Relaxed structures from a DFT study of SiH2I adsorbed on Si-terminated tetragonal MoSi2(112) precovered with 16.9 Si per nm²

They can include metastable forms and reference structures, such as a clean host or a free molecule. Learned potentials proposed many of the starting structures, and made any amorphous part.

A slab (H2IMo24Si82), relaxed in rev-vdW-DF2 with the first 48 atoms held:
109
Lattice="12.8556 0 0 -3.222 9.6417 0 0 0 27.5" pbc="T T F"
Si 3.178 3.18 6
Si 9.606 3.18 6
Si -0.039 6.394 6
Si 6.389 6.394 6
Si 3.172 9.608 6
Si 9.6 9.608 6
Si 5.609 2.397 6.673
Si 12.036 2.397 6.673
Si 2.392 5.611 6.673
Si 8.82 5.611 6.673
Si -0.825 8.825 6.673
Si 5.603 8.825 6.673
Mo 1.581 1.583 7.321
Mo 8.009 1.583 7.321
Mo 4.793 4.797 7.321
Mo 11.22 4.797 7.321
Mo 1.576 8.011 7.321
Mo 8.004 8.011 7.321
Si 3.982 0.769 7.968
Si 10.41 0.769 7.968
Si 0.765 3.983 7.968
Si 7.193 3.983 7.968
Si 3.977 7.197 7.968
Si 10.404 7.197 7.968
Si 3.196 3.199 8.641
Si 9.624 3.199 8.641
Si -0.02 6.413 8.641
Si 6.407 6.413 8.641
Si 3.191 9.627 8.641
Si 9.619 9.627 8.641
Mo 5.597 2.385 9.289
Mo 12.024 2.385 9.289
Mo 2.38 5.599 9.289
Mo 8.808 5.599 9.289
Mo -0.836 8.813 9.289
Mo 5.591 8.813 9.289
Si 1.57 1.571 9.937
Si 7.997 1.571 9.937
Si 4.781 4.785 9.937
Si 11.209 4.785 9.937
Si 1.564 7.999 9.937
Si 7.992 7.999 9.937
Si 4 0.787 10.609
Si 10.428 0.787 10.609
Si 0.784 4.001 10.609
Si 7.212 4.001 10.609
Si 3.995 7.215 10.609
Si 10.423 7.215 10.609
Mo 3.181 3.184 11.291
Mo 9.6 3.179 11.284
Mo -0.013 6.389 11.3
Mo 6.415 6.424 11.294
Mo 3.162 9.63 11.271
Mo 9.621 9.633 11.278
Si 5.573 2.413 11.891
Si 12.023 2.411 11.899
Si 2.377 5.604 11.92
Si -0.818 8.786 11.926
Si 5.596 8.824 11.925
Si 8.831 5.584 11.997
Si 1.632 7.977 12.488
Si 8.021 8.091 12.479
Si 1.6 1.593 12.569
Si 7.993 1.605 12.598
Si 4.779 4.827 12.606
Si 11.154 4.78 12.73
Mo 10.401 0.852 13.222
Mo 7.104 3.987 13.219
Mo -2.366 7.242 13.2
Mo 4.005 7.251 13.162
Mo 4.049 0.733 13.304
Mo 0.811 3.959 13.286
Si 6.699 6.417 13.794
Si 3.191 9.574 13.768
Si 9.53 9.59 13.834
Si 3.207 3.153 13.855
Si 9.441 3.197 13.87
Si 0.028 6.37 13.886
Si 11.631 2.927 14.541
Si 5.942 2.173 14.634
Si 2.906 5.388 14.552
Si -1.132 9.289 14.559
Si 5.376 9.442 14.68
Si 8.71 7.362 14.995
Si 1.252 8.266 14.963
Si 1.207 2.542 15.454
Si 5.992 4.666 15.489
Si 11.067 0.061 15.574
Si 5.195 6.964 15.591
Si -1.71 6.537 15.665
Si 3.428 1.595 15.778
Si 8.173 3.827 15.871
Si 0.488 4.888 15.993
Si 3.053 7.627 16.43
Si -0.672 8.478 16.729
Si -0.365 1.361 16.901
Si 6.841 2.115 16.883
Si 11.591 3.542 16.921
Si 4.683 3.284 16.977
Si 9.782 5.116 17.012
Si 2.613 5.307 16.963
Si 6.507 8.354 17.014
Si 4.423 9.546 16.953
Si 8.71 7.251 17.443
Si -2.629 9.083 17.939
I 2.279 2.217 19.733
Si 1.122 0.042 20.139
H -1.135 8.795 20.851
H -0.041 0.326 21.032

A slab (H2IMo24Si82), relaxed in rev-vdW-DF2 with the first 48 atoms held:
109
Lattice="12.8556 0 0 -3.222 9.6417 0 0 0 27.5" pbc="T T F"
Si 3.178 3.18 6
Si 9.606 3.18 6
Si -0.039 6.394 6
Si 6.389 6.394 6
Si 3.172 9.608 6
Si 9.6 9.608 6
Si 5.609 2.397 6.673
Si 12.036 2.397 6.673
Si 2.392 5.611 6.673
Si 8.82 5.611 6.673
Si -0.825 8.825 6.673
Si 5.603 8.825 6.673
Mo 1.581 1.583 7.321
Mo 8.009 1.583 7.321
Mo 4.793 4.797 7.321
Mo 11.22 4.797 7.321
Mo 1.576 8.011 7.321
Mo 8.004 8.011 7.321
Si 3.982 0.769 7.968
Si 10.41 0.769 7.968
Si 0.765 3.983 7.968
Si 7.193 3.983 7.968
Si 3.977 7.197 7.968
Si 10.404 7.197 7.968
Si 3.196 3.199 8.641
Si 9.624 3.199 8.641
Si -0.02 6.413 8.641
Si 6.407 6.413 8.641
Si 3.191 9.627 8.641
Si 9.619 9.627 8.641
Mo 5.597 2.385 9.289
Mo 12.024 2.385 9.289
Mo 2.38 5.599 9.289
Mo 8.808 5.599 9.289
Mo -0.836 8.813 9.289
Mo 5.591 8.813 9.289
Si 1.57 1.571 9.937
Si 7.997 1.571 9.937
Si 4.781 4.785 9.937
Si 11.209 4.785 9.937
Si 1.564 7.999 9.937
Si 7.992 7.999 9.937
Si 4 0.787 10.609
Si 10.428 0.787 10.609
Si 0.784 4.001 10.609
Si 7.212 4.001 10.609
Si 3.995 7.215 10.609
Si 10.423 7.215 10.609
Mo 3.18 3.184 11.291
Mo 9.6 3.18 11.286
Mo -0.012 6.389 11.3
Mo 6.416 6.424 11.292
Mo 3.162 9.63 11.271
Mo 9.62 9.633 11.279
Si 5.573 2.413 11.891
Si 12.023 2.411 11.899
Si 2.378 5.604 11.921
Si -0.818 8.787 11.925
Si 5.596 8.826 11.925
Si 8.829 5.583 11.998
Si 1.633 7.979 12.488
Si 8.02 8.09 12.479
Si 1.599 1.593 12.568
Si 7.991 1.604 12.6
Si 4.778 4.826 12.604
Si 11.154 4.781 12.729
Mo 10.4 0.853 13.228
Mo 7.101 3.987 13.223
Mo -2.366 7.241 13.2
Mo 4.01 7.249 13.158
Mo 4.049 0.735 13.302
Mo 0.809 3.959 13.287
Si 6.681 6.419 13.791
Si 3.189 9.569 13.77
Si 9.524 9.585 13.834
Si 3.206 3.16 13.855
Si 9.438 3.197 13.869
Si 0.031 6.374 13.88
Si 11.627 2.927 14.543
Si -1.136 9.301 14.549
Si 5.947 2.167 14.638
Si 2.905 5.395 14.556
Si 5.374 9.442 14.683
Si 8.702 7.347 14.981
Si 1.254 8.268 14.969
Si 1.203 2.536 15.449
Si 5.985 4.667 15.496
Si 11.075 0.064 15.586
Si 5.176 6.963 15.591
Si -1.7 6.529 15.664
Si 3.43 1.602 15.768
Si 8.173 3.835 15.868
Si 0.48 4.896 15.986
Si 3.042 7.635 16.455
Si -0.674 8.485 16.704
Si -0.363 1.369 16.928
Si 6.854 2.116 16.881
Si 11.583 3.55 16.919
Si 4.692 3.275 16.989
Si 9.775 5.124 17.02
Si 2.599 5.314 16.965
Si 6.503 8.349 17.007
Si 4.425 9.546 16.96
Si 8.698 7.251 17.415
Si -2.626 9.062 17.936
I -0.813 6.647 20.217
Si -2 8.84 20.181
H 2.203 0.233 20.625
H 9.744 8.749 21.175

A slab (H2IMo24Si82), relaxed in rev-vdW-DF2 with the first 48 atoms held:
109
Lattice="12.8556 0 0 -3.222 9.6417 0 0 0 27.5" pbc="T T F"
Si 3.178 3.18 6
Si 9.606 3.18 6
Si -0.039 6.394 6
Si 6.389 6.394 6
Si 3.172 9.608 6
Si 9.6 9.608 6
Si 5.609 2.397 6.673
Si 12.036 2.397 6.673
Si 2.392 5.611 6.673
Si 8.82 5.611 6.673
Si -0.825 8.825 6.673
Si 5.603 8.825 6.673
Mo 1.581 1.583 7.321
Mo 8.009 1.583 7.321
Mo 4.793 4.797 7.321
Mo 11.22 4.797 7.321
Mo 1.576 8.011 7.321
Mo 8.004 8.011 7.321
Si 3.982 0.769 7.968
Si 10.41 0.769 7.968
Si 0.765 3.983 7.968
Si 7.193 3.983 7.968
Si 3.977 7.197 7.968
Si 10.404 7.197 7.968
Si 3.196 3.199 8.641
Si 9.624 3.199 8.641
Si -0.02 6.413 8.641
Si 6.407 6.413 8.641
Si 3.191 9.627 8.641
Si 9.619 9.627 8.641
Mo 5.597 2.385 9.289
Mo 12.024 2.385 9.289
Mo 2.38 5.599 9.289
Mo 8.808 5.599 9.289
Mo -0.836 8.813 9.289
Mo 5.591 8.813 9.289
Si 1.57 1.571 9.937
Si 7.997 1.571 9.937
Si 4.781 4.785 9.937
Si 11.209 4.785 9.937
Si 1.564 7.999 9.937
Si 7.992 7.999 9.937
Si 4 0.787 10.609
Si 10.428 0.787 10.609
Si 0.784 4.001 10.609
Si 7.212 4.001 10.609
Si 3.995 7.215 10.609
Si 10.423 7.215 10.609
Mo 3.177 3.187 11.291
Mo 9.6 3.181 11.288
Mo -0.015 6.383 11.297
Mo 6.42 6.423 11.299
Mo 3.162 9.629 11.269
Mo 9.625 9.638 11.298
Si 5.573 2.415 11.886
Si 12.014 2.411 11.905
Si 2.378 5.594 11.92
Si -0.819 8.789 11.917
Si 5.597 8.821 11.929
Si 8.822 5.585 12.002
Si 1.624 1.595 12.521
Si 1.635 7.975 12.454
Si 8.013 8.09 12.489
Si 7.99 1.601 12.59
Si 4.772 4.824 12.607
Si 11.139 4.787 12.731
Mo 10.391 0.843 13.231
Mo 7.093 3.987 13.229
Mo 4.001 7.243 13.156
Mo -2.361 7.264 13.229
Mo 4.048 0.721 13.283
Mo 0.808 3.94 13.319
Si 6.657 6.424 13.806
Si 3.195 9.575 13.761
Si 3.219 3.149 13.874
Si 9.413 3.169 13.881
Si 0.028 6.373 13.856
Si 9.527 9.595 13.856
Si 5.952 2.151 14.627
Si 11.598 2.987 14.569
Si 2.884 5.378 14.559
Si -1.046 9.167 14.582
Si 5.363 9.402 14.7
Si 1.355 8.206 14.91
Si 8.674 7.352 15.004
Si 1.131 2.045 15.164
Si 5.962 4.665 15.495
Si 11.034 0.031 15.598
Si 5.101 6.955 15.604
Si -1.659 6.495 15.692
Si 3.438 1.544 15.764
Si 8.138 3.802 15.886
Si 0.399 4.912 15.889
Si 2.988 7.627 16.574
Si -0.629 8.437 16.781
Si -0.402 1.334 16.943
Si 6.767 2.107 16.9
Si 11.602 3.534 16.928
Si 4.599 3.31 16.971
Si 9.763 5.099 17.016
Si 2.519 5.296 16.951
Si 6.466 8.316 17.016
Si 4.389 9.538 16.981
Si 8.666 7.212 17.43
Si -2.648 9.022 17.92
Si -2.063 8.839 20.18
I -0.912 6.629 20.29
H 2.152 0.226 20.614
H 9.667 8.79 21.161

A slab (H2IMo24Si82), relaxed in rev-vdW-DF2 with the first 48 atoms held:
109
Lattice="12.8556 0 0 -3.222 9.6417 0 0 0 27.5" pbc="T T F"
Si 3.178 3.18 6
Si 9.606 3.18 6
Si -0.039 6.394 6
Si 6.389 6.394 6
Si 3.172 9.608 6
Si 9.6 9.608 6
Si 5.609 2.397 6.673
Si 12.036 2.397 6.673
Si 2.392 5.611 6.673
Si 8.82 5.611 6.673
Si -0.825 8.825 6.673
Si 5.603 8.825 6.673
Mo 1.581 1.583 7.321
Mo 8.009 1.583 7.321
Mo 4.793 4.797 7.321
Mo 11.22 4.797 7.321
Mo 1.576 8.011 7.321
Mo 8.004 8.011 7.321
Si 3.982 0.769 7.968
Si 10.41 0.769 7.968
Si 0.765 3.983 7.968
Si 7.193 3.983 7.968
Si 3.977 7.197 7.968
Si 10.404 7.197 7.968
Si 3.196 3.199 8.641
Si 9.624 3.199 8.641
Si -0.02 6.413 8.641
Si 6.407 6.413 8.641
Si 3.191 9.627 8.641
Si 9.619 9.627 8.641
Mo 5.597 2.385 9.289
Mo 12.024 2.385 9.289
Mo 2.38 5.599 9.289
Mo 8.808 5.599 9.289
Mo -0.836 8.813 9.289
Mo 5.591 8.813 9.289
Si 1.57 1.571 9.937
Si 7.997 1.571 9.937
Si 4.781 4.785 9.937
Si 11.209 4.785 9.937
Si 1.564 7.999 9.937
Si 7.992 7.999 9.937
Si 4 0.787 10.609
Si 10.428 0.787 10.609
Si 0.784 4.001 10.609
Si 7.212 4.001 10.609
Si 3.995 7.215 10.609
Si 10.423 7.215 10.609
Mo 3.18 3.184 11.291
Mo 9.6 3.18 11.285
Mo -0.012 6.389 11.3
Mo 6.416 6.424 11.292
Mo 3.162 9.63 11.271
Mo 9.62 9.633 11.279
Si 5.572 2.413 11.892
Si 12.023 2.412 11.899
Si 2.378 5.604 11.921
Si -0.818 8.787 11.926
Si 5.596 8.826 11.925
Si 8.829 5.583 11.998
Si 1.633 7.979 12.488
Si 8.019 8.09 12.479
Si 1.599 1.593 12.568
Si 7.991 1.604 12.6
Si 4.778 4.826 12.604
Si 11.154 4.781 12.73
Mo 10.4 0.853 13.228
Mo 7.1 3.987 13.223
Mo -2.366 7.241 13.2
Mo 4.01 7.249 13.158
Mo 4.049 0.734 13.302
Mo 0.809 3.959 13.287
Si 6.679 6.42 13.79
Si 3.189 9.568 13.77
Si 9.524 9.585 13.834
Si 3.206 3.16 13.855
Si 9.438 3.197 13.869
Si 0.03 6.373 13.88
Si 11.627 2.926 14.543
Si -1.136 9.3 14.55
Si 5.947 2.166 14.639
Si 2.906 5.394 14.556
Si 5.375 9.442 14.684
Si 8.701 7.346 14.98
Si 1.253 8.268 14.97
Si 1.203 2.536 15.449
Si 5.985 4.667 15.496
Si 11.075 0.066 15.587
Si 5.176 6.963 15.591
Si -1.702 6.529 15.664
Si 3.431 1.602 15.768
Si 8.173 3.835 15.868
Si 0.481 4.896 15.985
Si 3.041 7.634 16.455
Si -0.674 8.483 16.704
Si -0.362 1.369 16.93
Si 6.855 2.116 16.882
Si 11.584 3.55 16.918
Si 4.693 3.275 16.989
Si 9.775 5.123 17.021
Si 2.6 5.312 16.965
Si 6.503 8.349 17.006
Si 4.424 9.545 16.962
Si 8.697 7.251 17.414
Si -2.626 9.06 17.936
I -0.807 6.643 20.207
Si -2.005 8.83 20.182
H 2.192 0.226 20.633
H 9.738 8.727 21.173
